Computed properties of Ti5Cu3 (Im-3m)

Ti5Cu3 was built from Ti5Rh3 (Im-3m; itself a constructed crystal) by replacing Rh by Cu.

The geometry is from r2SCAN (our DFT code, 500 eV cutoff) under symmetry constraints. Single-point runs followed with the hybrid HSE06 (our DFT code). Values from PBEsol (our DFT code) follow a separate relaxation.

Computing times, on virtual CPUs of a shared AMD EPYC server
Method | k-points | One run
r2SCAN (our DFT code) | 8×8×8 | 39 s on 1 CPU
r2SCAN (VASP) | 8×8×8 | not given
PBEsol (our DFT code) | 8×8×8 | 20 s on 1 CPU
TM (VASP) | 8×8×8 | not given
HSE06 (our DFT code) | 7×7×7 | 89 s on 6 CPUs
HSE12 (our DFT code) | 7×7×7 | 59 s on 6 CPUs
One run is the wall time to compute the 8-atom cell from scratch, at fixed geometry with those k-points, plus any analysis of its bands, orbitals and charges, which differs between methods.

A machine-learned potential finds that this structure, once disturbed, distorts and gains at least 6 meV per atom. HSE06 tends to make a metal's bands too wide and its moments too large, so a GGA is often nearer to measurement. The density of states is a broadened average over interpolated bands, and can be 20% or more from the value at the Fermi level itself.

The crystal is cubic (Im-3m). Its primitive cell in JSON:
{"lattice_angstrom": [[-3.0911, 3.0911, 3.0911], [3.0911, -3.0911, 3.0911], [3.0911, 3.0911, -3.0911]], "species": ["Ti", "Ti", "Ti", "Ti", "Ti", "Cu", "Cu", "Cu"], "fractional": [[0.0, 0.0, 0.0], [0.5, 0.5, 0.5], [0.5, 0.0, 0.0], [0.0, 0.0, 0.5], [0.0, 0.5, 0.0], [0.0, 0.5, 0.5], [0.5, 0.0, 0.5], [0.5, 0.5, 0.0]]}

Property | r2SCAN | HSE06 | PBEsol
Formation energy (eV/atom) | 0.031 | n/a | −0.001
Volume per atom (Å³) | 14.77 | n/a | 14.41
Bulk modulus (GPa) | n/a | n/a | 136
Density of states at E_F (states/eV per atom) | 1.66 | 1.28 | 1.65
Shear modulus (GPa) | n/a | n/a | 24

It has no band gap in r2SCAN, and the states at the Fermi level are mainly Ti d. It has none in HSE06 or HSE12 either.

At 0 K, PBEsol finds it unstable, with imaginary vibration at the zone centre (down to 62i cm⁻¹). In r2SCAN it is unstable against its elements.